Relaxed structures: R-3m Y2C(10-14) on P4/mmm BaNb7O9(001)

5 cells of Y2C(10-14) on 8 of BaNb7O9(001), with [3-2-1-1] along [100]; the film is strained by +3.8% and +1.5% in the plane and −2.0% along its normal. The learned potential PET-MAD placed the film on the substrate, for up to three pairs of terminations. DFT then relaxed up to 6 Å on each side of the interface, with the rest of the substrate held and the rest of the film rigid, and the same atoms of each slab alone.

The strained slab of R-3m Y2C(10-14) alone (25 C and 50 Y atoms), relaxed in r2SCAN+rVV10:
75
Lattice="8.3824 0 0 0 16.7648 0 0 0 23.04" pbc="T T F"
Y 4.165 0.058 6.458
Y 5.844 3.412 6.461
Y 7.522 6.764 6.462
Y 0.816 10.116 6.461
Y 2.488 13.471 6.46
Y 1.253 1.514 6.59
C 3.617 2.426 6.642
Y 2.929 4.865 6.59
C 5.296 5.778 6.642
Y 4.609 8.219 6.589
C 6.973 9.131 6.642
Y 6.286 11.571 6.588
C 0.264 12.484 6.64
Y 7.959 14.926 6.589
C 1.939 15.837 6.641
Y 7.082 0.696 9.037
C 1.084 1.596 8.975
Y 3.443 2.514 9.008
Y 0.377 4.049 9.038
C 2.761 4.949 8.975
Y 5.12 5.867 9.008
Y 2.054 7.402 9.038
C 4.438 8.303 8.974
Y 6.798 9.22 9.008
Y 3.731 10.754 9.038
C 6.114 11.655 8.974
Y 0.091 12.573 9.007
Y 5.406 14.107 9.038
C 7.788 15.009 8.974
Y 1.766 15.927 9.007
Y 0.965 1.661 11.432
Y 2.642 5.014 11.432
Y 4.318 8.367 11.432
Y 5.995 11.72 11.432
Y 7.671 15.073 11.432
C 7.002 0.731 11.5
C 0.296 4.084 11.5
C 1.973 7.437 11.5
C 3.649 10.79 11.5
C 5.326 14.143 11.5
Y 6.325 3.16 11.567
Y 8.002 6.513 11.567
Y 1.296 9.866 11.567
Y 2.972 13.219 11.567
Y 4.648 16.572 11.567
Y 6.928 0.763 13.972
Y 3.905 2.278 13.977
C 6.243 3.205 14.012
Y 0.222 4.116 13.972
Y 5.581 5.631 13.977
C 7.919 6.558 14.012
Y 1.899 7.469 13.972
Y 7.258 8.984 13.977
C 1.214 9.911 14.012
Y 3.575 10.822 13.972
Y 0.552 12.337 13.977
C 2.89 13.264 14.012
Y 5.252 14.175 13.972
Y 2.228 15.69 13.977
C 4.566 16.617 14.012
C 3.741 2.353 16.356
Y 6.097 3.278 16.401
C 5.417 5.706 16.356
Y 7.774 6.631 16.401
C 7.094 9.059 16.356
Y 1.068 9.984 16.401
C 0.388 12.412 16.356
Y 2.744 13.337 16.401
C 2.064 15.765 16.356
Y 4.421 16.69 16.401
Y 1.539 1.359 16.53
Y 3.216 4.712 16.53
Y 4.892 8.065 16.53
Y 6.568 11.418 16.53
Y 8.245 14.771 16.53

The interface (8 Ba, 25 C, 56 Nb, 72 O and 50 Y atoms), relaxed in r2SCAN+rVV10:
211
Lattice="8.3824 0 0 0 16.7648 0 0 0 38.4" pbc="T T F"
O 2.085 0.005 7.648
O 6.276 0.005 7.648
O 2.085 4.196 7.648
O 6.276 4.196 7.648
O 2.085 8.387 7.648
O 6.276 8.387 7.648
O 2.085 12.579 7.648
O 6.276 12.579 7.648
O 4.185 2.095 7.651
O 8.377 2.095 7.651
O 4.185 6.286 7.651
O 8.377 6.286 7.651
O 4.185 10.477 7.651
O 8.377 10.477 7.651
O 4.185 14.669 7.651
O 8.377 14.669 7.651
Nb 2.094 2.106 7.779
Nb 6.286 2.106 7.779
Nb 2.094 6.297 7.779
Nb 6.286 6.297 7.779
Nb 2.094 10.488 7.779
Nb 6.286 10.488 7.779
Nb 2.094 14.679 7.779
Nb 6.286 14.679 7.779
Nb 4.185 2.099 9.68
Nb 8.377 2.099 9.68
Nb 2.093 4.183 9.68
Nb 6.284 4.183 9.68
Nb 4.185 6.29 9.68
Nb 8.377 6.29 9.68
Nb 2.093 8.374 9.68
Nb 6.284 8.374 9.68
Nb 4.185 10.481 9.68
Nb 8.377 10.481 9.68
Nb 2.093 12.566 9.68
Nb 6.284 12.566 9.68
Nb 4.185 14.672 9.68
Nb 8.377 14.672 9.68
Nb 2.093 16.757 9.68
Nb 6.284 16.757 9.68
O 4.188 0.003 9.846
O 8.379 0.003 9.846
O 4.188 4.194 9.846
O 8.379 4.194 9.846
O 4.188 8.386 9.846
O 8.379 8.386 9.846
O 4.188 12.577 9.846
O 8.379 12.577 9.846
O 2.086 0.005 11.868
O 6.277 0.005 11.868
Nb 2.093 2.099 11.902
O 4.187 2.096 11.869
Nb 6.284 2.099 11.902
O 8.378 2.096 11.869
O 2.086 4.196 11.868
O 6.277 4.196 11.868
Nb 2.093 6.29 11.902
O 4.187 6.287 11.869
Nb 6.284 6.29 11.902
O 8.378 6.287 11.869
O 2.086 8.387 11.868
O 6.277 8.387 11.868
Nb 2.093 10.481 11.902
O 4.187 10.478 11.869
Nb 6.284 10.481 11.902
O 8.378 10.478 11.869
O 2.086 12.578 11.868
O 6.277 12.578 11.868
Nb 2.093 14.672 11.902
O 4.187 14.669 11.869
Nb 6.284 14.672 11.902
O 8.378 14.669 11.869
O 4.189 0.004 13.943
O 8.374 8.379 13.945
O 0.001 12.573 13.933
O 4.193 12.575 13.943
Nb 2.094 -0.001 13.959
Nb 6.283 0.01 13.961
O 8.379 0.001 13.951
Nb 4.189 2.102 13.994
Nb 8.373 2.1 13.982
Nb 2.084 4.202 13.976
O 4.18 4.197 13.951
Nb 6.273 4.203 13.991
O 8.369 4.195 13.952
Nb 4.18 6.287 14.01
Nb 8.366 6.286 13.998
Nb 2.087 8.373 13.968
O 4.183 8.381 13.953
Nb 6.278 8.374 13.97
Nb 0.001 10.476 13.97
Nb 4.189 10.478 13.98
Nb 2.097 12.576 13.963
Nb 6.288 12.575 13.964
Nb 4.19 14.67 13.986
Nb 8.378 14.667 13.98
O 6.259 0.022 16.039
Nb 2.123 2.062 15.965
Nb 6.303 2.129 15.987
Nb 2.033 6.262 16.009
Nb 6.223 6.322 16.015
Nb 2.113 10.469 15.99
Nb 6.337 10.49 15.952
Nb 2.074 14.646 15.959
Nb 6.272 14.684 15.957
O 2.119 16.737 16.039
O 0.018 2.118 16.054
O 4.209 2.119 16.102
O 2.088 4.165 16.097
O 6.254 4.219 16.123
O 4.136 6.292 16.119
O 8.325 6.281 16.077
O 2.085 8.362 16.066
O 6.282 8.405 16.063
O 0.029 10.484 16.054
O 4.225 10.508 16.073
O 2.101 12.562 16.083
O 6.302 12.587 16.082
O 8.367 14.626 16.061
O 4.176 14.66 16.086
Ba 8.345 16.742 17.698
Ba 4.252 0.013 17.797
Ba 8.356 4.141 17.839
Ba 0.04 8.352 17.83
Ba 4.196 8.54 17.825
Ba 4.26 12.609 17.83
Ba 0.011 12.531 17.871
Ba 4.096 4.282 17.995
O 2.155 1.813 18.101
O 2.143 10.371 18.061
O 6.522 10.466 18.118
O 1.749 6.164 18.208
O 1.925 14.637 18.224
O 6.215 14.85 18.152
O 6.564 2.06 18.27
O 6.103 6.55 18.28
Y 2.147 1.323 20.211
Y 6.855 10.53 20.286
Y 1.498 14.75 20.307
Y 5.733 6.995 20.445
Y 6.192 15.066 20.367
Y 7.091 2.027 20.463
Y 1.302 5.69 20.505
C 0.03 16.634 20.588
C 1.794 3.45 20.838
C 4.818 9.561 20.844
C 6.221 12.766 20.76
Y 2.654 8.736 20.864
C 3.52 6.384 20.979
Y 4.084 11.967 21.02
Y 4 4.034 21.418
Y 8.17 16.535 22.982
Y 1.295 3.125 23.098
Y 6.583 13.064 23.071
Y 5.122 1.107 23.247
C 7.356 2.157 23.163
C 2.462 8.896 23.242
Y 4.858 9.676 23.226
Y 3.602 14.613 23.242
C 5.911 15.492 23.218
Y 6.879 4.639 23.262
C 0.802 5.584 23.287
Y 3.148 6.502 23.326
Y 0.098 7.93 23.252
Y 1.756 11.292 23.335
C 4.139 12.146 23.311
C 5.063 1.262 25.734
Y 7.408 2.192 25.666
C 6.739 4.615 25.734
Y 0.702 5.545 25.666
C 0.033 7.968 25.734
Y 2.379 8.898 25.666
C 1.71 11.32 25.734
Y 4.055 12.251 25.666
C 3.386 14.674 25.734
Y 5.732 15.603 25.666
Y 2.709 0.337 25.802
Y 4.385 3.69 25.802
Y 6.062 7.043 25.802
Y 7.738 10.396 25.802
Y 1.032 13.749 25.802
C 2.627 0.383 28.246
Y 4.989 1.294 28.206
Y 1.965 2.808 28.212
C 4.303 3.736 28.246
Y 6.665 4.647 28.206
Y 3.642 6.161 28.212
C 5.98 7.089 28.246
Y 8.342 8 28.206
Y 5.318 9.514 28.212
C 7.656 10.442 28.246
Y 1.636 11.353 28.206
Y 6.995 12.867 28.212
C 0.95 13.795 28.246
Y 3.312 14.706 28.206
Y 0.289 16.22 28.212
Y 2.481 0.456 30.636
C 1.801 2.884 30.59
Y 4.158 3.808 30.636
C 3.478 6.237 30.59
Y 5.834 7.162 30.636
C 5.154 9.59 30.59
Y 7.511 10.514 30.636
C 6.83 12.943 30.59
Y 0.805 13.867 30.636
C 0.125 16.296 30.59
Y 7.982 1.889 30.764
Y 1.276 5.242 30.764
Y 2.952 8.595 30.764
Y 4.629 11.948 30.764
Y 6.305 15.301 30.764
